Relaxed structures from a DFT study of interstitial O in a stack of orthorhombic Hf0.5Zr0.5O2 between W(001) electrodes

They can include metastable forms and reference structures, such as a clean host or a free molecule. Learned potentials proposed many of the starting structures, and made any amorphous part.

A periodic cell (Hf30O120W78Zr30), relaxed in r2SCAN:
258
Lattice="11.3919 0 0 0.3881 11.6729 0 0.2704 -0.4301 26.0584" pbc="T T T"
W 10.199 6.853 0.04
W 10.859 2.351 0.088
W 3.97 3.239 0.083
W 8.298 4.155 0.068
W 9.468 11.37 0.056
W 8.674 1.927 1.43
W 10.548 4.628 1.446
W 9.807 9.088 1.44
W 2.802 9.976 1.429
W 7.24 10.889 1.44
W 11.255 0.119 1.455
W 4.222 1.035 1.539
W 1.699 2.826 1.458
W 6.138 3.716 1.462
W 3.583 5.471 1.501
W 7.979 6.426 1.457
W 0.986 7.334 1.462
W 5.435 8.25 1.484
W 2.064 0.574 3.092
W 6.473 1.461 3.056
W 10.893 2.381 3.099
W 3.902 3.271 3.12
W 8.337 4.163 3.105
W 1.338 5.052 3.065
W 5.783 5.967 3.068
W 10.172 6.864 3.1
W 3.203 7.744 3.051
W 7.615 8.646 3.104
W 0.622 9.547 3.095
W 5.02 10.44 3.058
W 9.443 11.326 3.091
W 11.273 0.129 4.601
W 4.275 1.016 4.595
W 8.679 1.898 4.574
W 1.708 2.821 4.601
W 6.109 3.7 4.592
W 10.522 4.636 4.623
W 3.549 5.515 4.626
W 7.962 6.397 4.632
W 0.988 7.303 4.607
W 5.41 8.197 4.612
W 9.818 9.083 4.637
W 2.827 10.004 4.579
W 7.236 10.873 4.573
W 6.488 1.471 6.2
W 10.878 2.396 6.218
W 3.897 3.286 6.242
W 8.294 4.089 6.217
W 1.309 5.027 6.218
W 5.75 5.906 6.195
W 3.186 7.776 6.17
W 0.686 9.566 6.215
W 5.023 10.428 6.188
W 9.447 11.296 6.188
W 2.077 0.569 6.252
W 10.175 6.889 6.282
W 7.623 8.597 6.297
W 4.304 1.037 7.601
W 1.686 2.819 7.646
W 7.243 10.85 7.553
W 11.173 0.091 7.667
W 8.829 1.891 7.688
W 6.051 3.698 7.655
W 7.91 6.15 7.725
W 1.02 7.291 7.666
W 5.326 8.143 7.662
W 2.906 9.993 7.699
W 10.383 4.762 7.766
W 3.486 5.575 7.809
W 10.121 9.264 7.851
O 4.554 6.98 9.207
O 7.364 -0.031 9.308
O 10.023 0.984 9.271
O 1.988 6.259 9.276
O 4.454 0.883 9.617
O 1.029 2.473 9.625
O 6.04 3.414 9.67
O 11.038 4.816 9.747
O 7.274 6.151 9.679
O 3.139 10.29 9.676
Hf 2.41 0.677 9.779
O 9.699 9.627 9.803
Hf 10.416 2.797 10.229
Hf 1.766 4.395 10.221
Hf 5.366 5.276 10.19
Hf 6.333 1.468 10.255
Hf 4.292 8.764 10.325
Hf 7.717 9.798 10.263
Hf 9.138 5.822 10.454
Hf 11.037 11.098 10.521
Hf 0.905 7.508 10.573
O 3.516 4.627 11.308
O 10.421 7.111 11.257
O 5.98 9.221 11.317
O 1.106 -0.093 11.36
O 2.716 1.987 11.501
O 7.838 2.182 11.518
O 0.437 9.275 11.462
O 9.43 4.16 11.559
O 5.014 6.854 11.636
O 2.701 8.12 11.578
O 7.378 11.344 11.607
O 10.412 1.352 11.768
O 0.577 3.502 11.83
O 1.346 5.925 11.903
O 8.268 8.607 11.972
O 5.285 1.402 12.141
O 3.9 10.528 12.11
O 5.79 4.188 12.157
O 7.849 5.992 12.22
O 9.921 10.695 12.237
Zr 1.008 1.651 12.656
Zr 4.139 2.967 12.702
Zr 2.09 9.96 12.733
Zr 8.522 0.688 12.796
Zr 7.661 3.971 12.806
Zr 3.338 6.314 12.761
Zr 6.635 7.58 12.768
Zr 10.133 8.678 12.774
Zr 5.699 11.043 12.814
Zr 11.164 4.878 13.112
O 10.481 6.897 13.934
O 1.08 -0.043 13.966
O 2.545 2.143 14.047
O 3.458 4.639 14.002
O 0.552 9.133 14.043
O 5.942 9.294 13.997
O 7.103 -0.176 14.122
O 7.936 2.314 14.109
O 9.473 4.406 14.144
O 5.034 6.781 14.121
O 2.568 7.345 14.409
O 9.875 0.705 14.521
O 4.63 0.278 14.617
O 5.235 2.936 14.621
O 7.728 7.611 14.595
O 9.518 9.585 14.628
O 3.206 9.902 14.615
O 7.074 4.93 14.688
O 0.895 5.269 14.734
Hf 2.73 0.224 15.337
Hf 8.748 6.038 15.318
Hf 0.689 7.328 15.307
Hf 4.3 8.354 15.342
Hf 7.599 9.635 15.324
Hf 11.209 10.717 15.264
Hf 6.317 1.378 15.359
Hf 9.616 2.607 15.367
Hf 1.97 3.654 15.384
Hf 5.174 4.934 15.352
O 10.318 6.781 16.473
O 0.941 -0.245 16.552
O 2.499 1.919 16.58
O 7.88 2.116 16.613
O 9.395 4.294 16.623
O 3.414 4.442 16.597
O 11.844 8.96 16.643
O 5.811 9.115 16.567
O 7.324 11.282 16.602
O 4.927 6.617 16.667
O 10.337 1.665 17.042
O 0.706 3.655 17.02
O 10.06 10.727 16.973
O 5.212 1.376 17.121
O 1.36 6.375 17.114
O 3.139 8.365 17.07
O 8.238 8.689 17.082
O 3.749 10.999 17.114
O 5.843 4.023 17.155
O 7.677 6.06 17.153
Zr 11.016 5.223 17.773
Zr 10.096 8.726 17.839
Zr 8.637 0.534 17.863
Zr 0.814 1.607 17.878
Zr 4.15 2.896 17.945
Zr 7.716 4.015 17.915
Zr 3.215 6.381 17.931
Zr 6.548 7.589 17.896
Zr 2.055 9.892 17.919
Zr 5.636 11.025 17.867
O 10.429 6.996 18.976
O 7.058 -0.125 19.122
O 1.199 -0.028 19.132
O 2.57 2.239 19.124
O 3.566 4.697 19.139
O 5.971 9.376 19.142
O 8.009 2.341 19.207
O 9.549 4.492 19.162
O 5.098 6.908 19.303
O 0.572 9.184 19.373
O 9.465 9.843 19.432
O 9.838 0.635 19.505
O 0.867 5.278 19.543
O 4.658 0.357 19.621
O 11.521 2.643 19.571
O 7.862 7.701 19.602
O 3.361 9.85 19.62
O 5.296 2.927 19.729
O 7.076 4.995 19.691
O 2.656 7.336 19.691
Hf 8.848 6.109 20.348
Hf 0.677 7.233 20.252
Hf 7.626 9.697 20.276
Hf 9.675 2.59 20.439
Hf 1.795 3.668 20.381
Hf 5.158 5.043 20.41
Hf 2.84 0.062 20.472
Hf 6.46 1.359 20.46
Hf 11.124 10.769 20.591
Hf 4.359 8.398 20.662
O 10.422 6.72 21.454
O 7.572 11.212 21.623
O 2.539 1.829 21.661
O 3.293 4.444 21.673
O 6.207 8.94 21.741
O 1.471 11.214 21.695
O 7.95 2.214 21.797
O 9.467 4.336 21.751
O 10.301 1.028 21.882
O 4.863 6.534 21.921
O 10.386 9.566 21.923
O 0.552 3.418 22.032
O 5.798 3.906 22.049
O 7.68 6.267 22.042
O 1.329 6.421 21.997
O 5.255 1.18 22.128
O 4.114 10.749 22.095
O 3.102 8.274 22.292
Zr 4.168 2.787 22.564
Zr 0.789 1.339 22.77
Zr 7.615 4.309 22.75
Zr 11.186 5.313 22.794
Zr 6.032 10.951 22.996
Zr 3.058 6.288 23.066
Zr 6.41 7.414 23.372
Zr 8.883 1.203 23.518
Zr 2.853 9.852 23.652
Zr 10.192 8.908 23.927
O 6.952 0.64 24.045
O 1.517 5.028 24
O 8.053 8.449 23.989
O 0.922 9.187 24.019
O 1.936 0.268 24.103
O 6.595 5.427 24.149
O 10.355 6.612 24.117
O 5.201 9.347 24.114
O 9.77 10.981 24.103
O 10.85 1.87 24.216
O 8.508 3.237 24.22
O 3.793 3.307 24.348
W 6.445 0.77 25.925
W 1.743 4.972 25.916
W 5.17 10.164 25.933
W 2.414 0.051 26.039
W 5.983 5.77 25.978
W 3.616 7.084 25.987
W 7.85 8.228 26.049
W 0.929 9.149 26.041

A periodic cell (Hf30O121W78Zr30), relaxed in HSE06:
259
Lattice="11.3919 0 0 0.3881 11.6729 0 0.2704 -0.4301 26.0584" pbc="T T T"
W 10.228 6.885 0.037
W 10.872 2.37 0.086
W 3.929 3.256 0.098
W 8.263 4.163 0.064
W 9.467 11.391 0.064
W 8.684 1.946 1.423
W 10.544 4.652 1.439
W 9.811 9.1 1.443
W 2.805 9.998 1.424
W 7.247 10.896 1.442
W 11.256 0.137 1.458
W 4.226 1.054 1.521
W 1.694 2.837 1.466
W 6.128 3.72 1.463
W 3.582 5.48 1.497
W 7.984 6.438 1.454
W 0.998 7.351 1.461
W 5.439 8.253 1.488
W 2.066 0.586 3.094
W 6.47 1.476 3.055
W 10.891 2.396 3.098
W 3.898 3.285 3.128
W 8.335 4.175 3.106
W 1.335 5.067 3.062
W 5.786 5.977 3.069
W 10.174 6.883 3.101
W 3.207 7.755 3.055
W 7.617 8.657 3.114
W 0.625 9.562 3.107
W 5.022 10.454 3.06
W 9.446 11.341 3.1
W 11.274 0.141 4.598
W 4.28 1.034 4.583
W 8.682 1.919 4.563
W 1.709 2.837 4.588
W 6.11 3.712 4.585
W 10.525 4.66 4.611
W 3.55 5.53 4.612
W 7.963 6.413 4.621
W 0.992 7.322 4.598
W 5.411 8.212 4.604
W 9.823 9.102 4.64
W 2.829 10.019 4.573
W 7.241 10.89 4.56
W 6.485 1.494 6.197
W 10.885 2.412 6.201
W 3.889 3.309 6.239
W 8.298 4.115 6.209
W 1.311 5.04 6.214
W 5.749 5.922 6.185
W 3.189 7.79 6.165
W 0.694 9.58 6.225
W 5.029 10.443 6.178
W 9.44 11.319 6.19
W 2.081 0.587 6.25
W 10.178 6.902 6.284
W 7.608 8.617 6.301
W 7.239 10.866 7.541
W 4.29 1.056 7.594
W 1.685 2.833 7.632
W 6.029 3.74 7.646
W 1.03 7.293 7.648
W 11.137 0.11 7.68
W 8.886 1.95 7.677
W 7.912 6.154 7.715
W 5.294 8.132 7.67
W 2.965 10.009 7.702
W 10.377 4.768 7.763
W 3.491 5.595 7.812
W 10.125 9.337 7.858
O 4.554 6.984 9.216
O 7.262 -0.075 9.336
O 10.001 1.004 9.293
O 1.983 6.288 9.271
O 4.427 0.941 9.595
O 1.052 2.504 9.624
O 6.073 3.42 9.644
O 11.028 4.826 9.742
O 7.279 6.148 9.655
O 3.142 10.31 9.678
Hf 2.395 0.694 9.775
O 9.697 9.652 9.808
Hf 10.44 2.808 10.243
Hf 1.763 4.428 10.22
Hf 5.37 5.274 10.195
Hf 6.314 1.473 10.275
Hf 4.276 8.775 10.343
Hf 7.708 9.777 10.274
Hf 9.133 5.819 10.448
Hf 11.044 11.108 10.53
Hf 0.89 7.52 10.573
O 3.511 4.625 11.321
O 10.415 7.109 11.26
O 5.987 9.192 11.32
O 1.115 -0.084 11.384
O 2.693 1.982 11.532
O 7.825 2.163 11.537
O 0.435 9.28 11.482
O 9.423 4.16 11.557
O 5.002 6.842 11.65
O 2.686 8.115 11.579
O 7.375 11.323 11.639
O 10.432 1.359 11.783
O 0.572 3.527 11.827
O 1.333 5.928 11.896
O 8.274 8.593 11.979
O 5.253 1.376 12.121
O 5.793 4.148 12.135
O 3.915 10.47 12.112
O 7.809 5.979 12.185
O 9.919 10.699 12.235
Zr 1.009 1.651 12.677
Zr 4.14 2.958 12.708
Zr 2.094 9.962 12.748
Zr 8.515 0.674 12.812
Zr 7.66 3.969 12.81
Zr 3.337 6.308 12.769
Zr 6.634 7.572 12.77
Zr 10.132 8.688 12.781
Zr 5.699 11.032 12.832
Zr 11.172 4.894 13.141
O 10.536 6.897 13.897
O 1.096 -0.035 13.97
O 3.467 4.629 13.998
O 5.958 9.288 13.998
O 7.1 -0.168 14.131
O 2.596 2.123 14.055
O 7.978 2.323 14.11
O 9.447 4.473 14.12
O 5.027 6.781 14.123
O 0.555 9.15 14.053
O 11.502 2.899 14.281
O 2.575 7.359 14.393
O 9.841 0.661 14.533
O 4.646 0.264 14.616
O 5.259 2.928 14.597
O 7.737 7.605 14.574
O 9.521 9.566 14.623
O 3.212 9.903 14.606
O 7.058 4.935 14.667
O 0.936 5.289 14.7
Hf 2.746 0.216 15.347
Hf 8.723 6.034 15.337
Hf 0.704 7.332 15.31
Hf 4.298 8.35 15.348
Hf 7.604 9.626 15.332
Hf 11.205 10.713 15.285
Hf 6.33 1.381 15.374
Hf 9.674 2.6 15.352
Hf 1.96 3.625 15.387
Hf 5.169 4.919 15.358
O 10.33 6.758 16.453
O 0.952 -0.268 16.558
O 2.468 1.903 16.582
O 7.894 2.1 16.625
O 9.389 4.28 16.61
O 3.415 4.404 16.59
O 5.824 9.092 16.568
O 7.318 11.276 16.607
O 4.912 6.606 16.674
O 11.832 8.953 16.661
O 10.356 1.636 17.034
O 0.687 3.648 17.014
O 10.04 10.709 16.985
O 5.19 1.367 17.113
O 5.854 3.993 17.145
O 7.656 6.038 17.149
O 1.366 6.354 17.102
O 3.122 8.355 17.062
O 8.245 8.654 17.075
O 3.764 10.967 17.109
Zr 11.016 5.216 17.763
Zr 10.091 8.722 17.847
Zr 8.642 0.536 17.864
Zr 0.82 1.603 17.904
Zr 7.725 3.994 17.909
Zr 3.209 6.378 17.934
Zr 6.545 7.579 17.902
Zr 2.061 9.89 17.927
Zr 5.64 11.025 17.868
Zr 4.156 2.896 17.957
O 10.432 6.988 18.96
O 7.061 -0.131 19.113
O 1.25 -0.027 19.109
O 2.556 2.286 19.104
O 9.545 4.486 19.145
O 3.595 4.71 19.122
O 5.977 9.37 19.127
O 8.011 2.331 19.213
O 5.099 6.913 19.307
O 0.569 9.184 19.381
O 9.458 9.816 19.442
O 9.833 0.621 19.513
O 0.868 5.269 19.514
O 4.652 0.348 19.607
O 11.516 2.63 19.582
O 7.856 7.685 19.591
O 3.362 9.834 19.627
O 5.286 2.919 19.736
O 7.077 4.981 19.669
O 2.65 7.329 19.677
Hf 0.673 7.217 20.243
Hf 8.844 6.089 20.341
Hf 7.613 9.681 20.272
Hf 1.781 3.675 20.389
Hf 5.169 5.042 20.408
Hf 2.848 0.03 20.497
Hf 6.463 1.34 20.464
Hf 9.672 2.571 20.458
Hf 11.098 10.744 20.616
Hf 4.356 8.387 20.678
O 10.432 6.683 21.438
O 7.526 11.203 21.605
O 2.528 1.824 21.653
O 3.303 4.438 21.661
O 6.204 8.923 21.739
O 1.449 11.244 21.666
O 7.949 2.2 21.811
O 9.455 4.33 21.755
O 10.292 1.035 21.909
O 4.85 6.536 21.923
O 10.377 9.556 21.948
O 0.547 3.416 22.042
O 5.806 3.901 22.048
O 7.663 6.245 22.026
O 1.337 6.373 21.968
O 5.228 1.161 22.112
O 4.103 10.71 22.113
O 3.078 8.26 22.299
Zr 4.171 2.78 22.525
Zr 0.793 1.325 22.774
Zr 7.61 4.306 22.754
Zr 11.194 5.312 22.798
Zr 6.02 10.95 23.005
Zr 3.056 6.302 23.056
Zr 6.422 7.408 23.381
Zr 8.889 1.209 23.55
Zr 2.852 9.816 23.697
O 6.953 0.628 24.033
O 1.541 5.043 23.996
O 8.067 8.407 24
Zr 10.192 8.92 23.983
O 0.916 9.193 24.035
O 1.919 0.22 24.093
O 6.608 5.436 24.144
O 10.391 6.62 24.113
O 5.246 9.344 24.121
O 9.768 10.989 24.114
O 10.867 1.868 24.224
O 8.507 3.245 24.226
O 3.811 3.165 24.327
W 6.464 0.724 25.918
W 1.755 5.01 25.903
W 5.181 10.163 25.927
W 2.41 0.035 26.03
W 5.98 5.782 25.971
W 3.633 7.096 25.981
W 7.85 8.212 26.053
W 0.927 9.166 26.05

A periodic cell (Hf30O121W78Zr30), relaxed in HSE06:
259
Lattice="11.3919 0 0 0.3881 11.6729 0 0.2704 -0.4301 26.0584" pbc="T T T"
W 10.169 6.876 0.047
W 10.851 2.329 0.081
W 3.862 3.226 0.103
W 8.223 4.111 0.062
W 9.448 11.353 0.069
W 8.653 1.903 1.427
W 10.506 4.61 1.423
W 7.945 6.396 1.443
W 11.233 0.097 1.461
W 4.208 1.024 1.53
W 1.665 2.808 1.48
W 6.085 3.682 1.466
W 3.553 5.447 1.506
W 0.949 7.304 1.464
W 5.406 8.218 1.496
W 9.777 9.058 1.463
W 2.774 9.945 1.454
W 7.218 10.858 1.451
W 2.041 0.54 3.1
W 6.447 1.435 3.069
W 10.857 2.347 3.096
W 3.871 3.238 3.136
W 8.289 4.127 3.103
W 1.293 5.02 3.059
W 5.742 5.939 3.085
W 10.128 6.826 3.112
W 3.157 7.712 3.068
W 7.577 8.618 3.112
W 0.597 9.51 3.119
W 4.992 10.419 3.064
W 9.425 11.288 3.106
W 11.256 0.087 4.593
W 4.257 0.989 4.6
W 8.655 1.869 4.58
W 1.686 2.788 4.597
W 6.078 3.681 4.598
W 10.476 4.581 4.586
W 3.502 5.486 4.614
W 7.914 6.374 4.596
W 0.917 7.261 4.628
W 5.362 8.172 4.622
W 2.806 9.978 4.596
W 7.225 10.853 4.57
W 9.775 9.032 4.674
W 6.475 1.445 6.217
W 10.862 2.329 6.185
W 8.253 4.107 6.241
W 1.276 4.968 6.2
W 5.698 5.881 6.209
W 3.106 7.714 6.173
W 0.654 9.535 6.247
W 5.02 10.419 6.189
W 9.415 11.254 6.201
W 2.068 0.55 6.272
W 3.869 3.273 6.251
W 10.062 6.74 6.3
W 7.551 8.6 6.288
W 11.183 0.087 7.646
W 4.302 1.021 7.616
W 7.271 10.887 7.574
W 8.905 1.893 7.71
W 1.695 2.784 7.672
W 5.977 3.704 7.675
W 10.418 4.452 7.682
W 7.785 6.286 7.667
W 0.817 7.197 7.747
W 5.112 8.044 7.671
W 2.991 9.971 7.745
W 3.384 5.551 7.822
W 10.177 8.948 7.89
O 7.356 -0.082 9.334
O 9.978 0.996 9.3
O 2.006 6.125 9.314
O 4.524 7.012 9.28
O 4.47 0.903 9.628
Hf 2.403 0.749 9.745
O 0.914 2.401 9.672
O 6.025 3.445 9.667
O 11.113 4.67 9.705
O 3.137 10.324 9.704
O 7.461 6.075 9.799
O 9.855 9.569 9.768
Hf 9.511 6.035 9.871
Hf 6.351 1.502 10.225
Hf 5.51 5.369 10.202
Hf 1.804 4.218 10.332
Hf 10.257 2.827 10.363
Hf 4.37 8.866 10.395
Hf 11.158 11.125 10.467
Hf 1.053 7.516 10.577
Hf 8.018 9.931 10.566
O 6.139 9.349 11.201
O 3.646 4.733 11.288
O 1.206 -0.017 11.403
O 2.654 2.309 11.431
O 8.063 2.264 11.389
O 9.359 4.519 11.425
O 10.616 7 11.394
O 0.5 9.326 11.491
O 2.789 8.153 11.596
O 6.975 -0.13 11.656
O 5.142 6.954 11.674
O 10.476 1.288 11.836
O 0.385 3.565 11.946
O 1.46 5.916 11.891
O 9.679 10.672 11.931
O 5.275 1.506 12.094
O 5.926 4.296 12.15
O 8.355 8.504 12.05
O 3.986 10.478 12.099
Zr 1.023 1.732 12.71
Zr 4.199 3.085 12.677
Zr 8.565 0.76 12.781
Zr 7.78 4.068 12.805
Zr 10.982 5.309 12.792
Zr 3.43 6.354 12.759
Zr 10.224 8.747 12.778
Zr 2.15 10.018 12.764
Zr 5.72 11.13 12.843
O 7.957 6.09 12.949
Zr 6.697 7.609 12.906
O 1.135 -0.009 13.96
O 2.671 2.181 13.983
O 8.007 2.37 14.035
O 3.485 4.689 13.981
O 10.449 7.029 13.951
O 0.576 9.193 14.043
O 6.003 9.36 13.964
O 7.116 -0.101 14.121
O 9.621 4.4 14.052
O 5.065 6.794 14.158
O 2.592 7.384 14.388
O 9.818 0.639 14.5
O 11.632 2.604 14.521
O 0.815 5.3 14.54
O 9.523 9.645 14.532
O 4.653 0.314 14.604
O 5.255 2.972 14.591
O 3.246 9.947 14.605
O 7.625 7.7 14.847
O 7.122 4.779 14.902
Hf 8.71 6.039 15.217
Hf 2.754 0.289 15.345
Hf 9.737 2.629 15.319
Hf 1.885 3.707 15.301
Hf 0.713 7.31 15.31
Hf 11.22 10.743 15.3
Hf 6.344 1.444 15.358
Hf 5.184 4.93 15.391
Hf 4.297 8.38 15.365
Hf 7.628 9.708 15.355
O 10.304 6.794 16.436
O 0.953 -0.215 16.552
O 2.482 1.963 16.557
O 7.893 2.157 16.586
O 9.418 4.318 16.559
O 3.397 4.45 16.563
O 11.831 8.983 16.641
O 5.802 9.179 16.563
O 7.317 11.354 16.605
O 4.919 6.65 16.679
O 0.705 3.698 17.03
O 10.027 10.735 16.971
O 5.182 1.404 17.1
O 10.331 1.666 17.057
O 1.363 6.356 17.054
O 3.11 8.376 17.056
O 3.742 11.02 17.117
O 5.8 4.037 17.223
O 7.695 6.079 17.188
O 8.223 8.783 17.162
Zr 10.982 5.246 17.732
Zr 8.619 0.586 17.84
Zr 7.73 4.045 17.839
Zr 10.095 8.742 17.849
Zr 0.818 1.646 17.862
Zr 4.107 2.922 17.916
Zr 3.215 6.381 17.915
Zr 6.562 7.61 17.864
Zr 2.047 9.918 17.915
Zr 5.633 11.053 17.853
O 10.411 7.002 18.952
O 7.049 -0.131 19.099
O 1.184 -0.009 19.114
O 2.542 2.264 19.101
O 9.527 4.486 19.117
O 3.545 4.71 19.117
O 5.929 9.381 19.13
O 7.97 2.353 19.173
O 5.087 6.906 19.273
O 0.557 9.191 19.352
O 9.773 0.63 19.522
O 0.841 5.29 19.516
O 9.468 9.806 19.482
O 4.644 0.351 19.606
O 11.5 2.634 19.576
O 7.818 7.694 19.604
O 3.326 9.854 19.619
O 7.072 4.969 19.676
O 2.636 7.332 19.662
O 5.22 2.922 19.771
Hf 0.652 7.232 20.235
Hf 7.593 9.695 20.248
Hf 8.813 6.094 20.319
Hf 6.439 1.357 20.435
Hf 9.637 2.579 20.417
Hf 1.759 3.684 20.364
Hf 5.163 5.035 20.375
Hf 2.818 0.069 20.454
Hf 4.354 8.387 20.622
Hf 11.093 10.759 20.605
O 10.404 6.684 21.423
O 2.506 1.839 21.634
O 7.52 11.204 21.598
O 9.438 4.33 21.744
O 3.266 4.468 21.665
O 6.186 8.941 21.735
O 1.466 11.222 21.697
O 7.937 2.201 21.788
O 10.288 1.025 21.897
O 4.841 6.546 21.893
O 0.537 3.432 22.038
O 5.786 3.934 22.049
O 7.654 6.253 22.029
O 1.301 6.423 21.985
O 10.435 9.554 21.962
O 5.241 1.181 22.11
O 4.092 10.776 22.096
O 3.089 8.285 22.279
Zr 4.159 2.786 22.486
Zr 7.596 4.307 22.742
Zr 0.772 1.351 22.76
Zr 11.164 5.32 22.779
Zr 3.042 6.309 22.999
Zr 6.006 10.952 22.978
Zr 6.405 7.411 23.359
Zr 8.865 1.19 23.528
Zr 2.802 9.906 23.595
O 6.933 0.604 24.038
O 1.526 5.032 23.988
O 8.043 8.408 24
Zr 10.184 8.907 23.971
O 0.914 9.19 24.043
O 1.901 0.276 24.097
O 6.59 5.443 24.141
O 10.368 6.607 24.111
O 5.188 9.357 24.099
O 9.738 10.971 24.117
O 10.836 1.856 24.22
O 8.461 3.217 24.218
O 3.824 3.071 24.312
W 6.457 0.675 25.93
W 1.756 4.975 25.875
W 5.112 10.138 25.913
W 2.426 -0.01 26.025
W 5.967 5.748 25.97
W 3.603 7.027 26.005
W 0.906 9.151 26.045
W 7.826 8.196 26.05
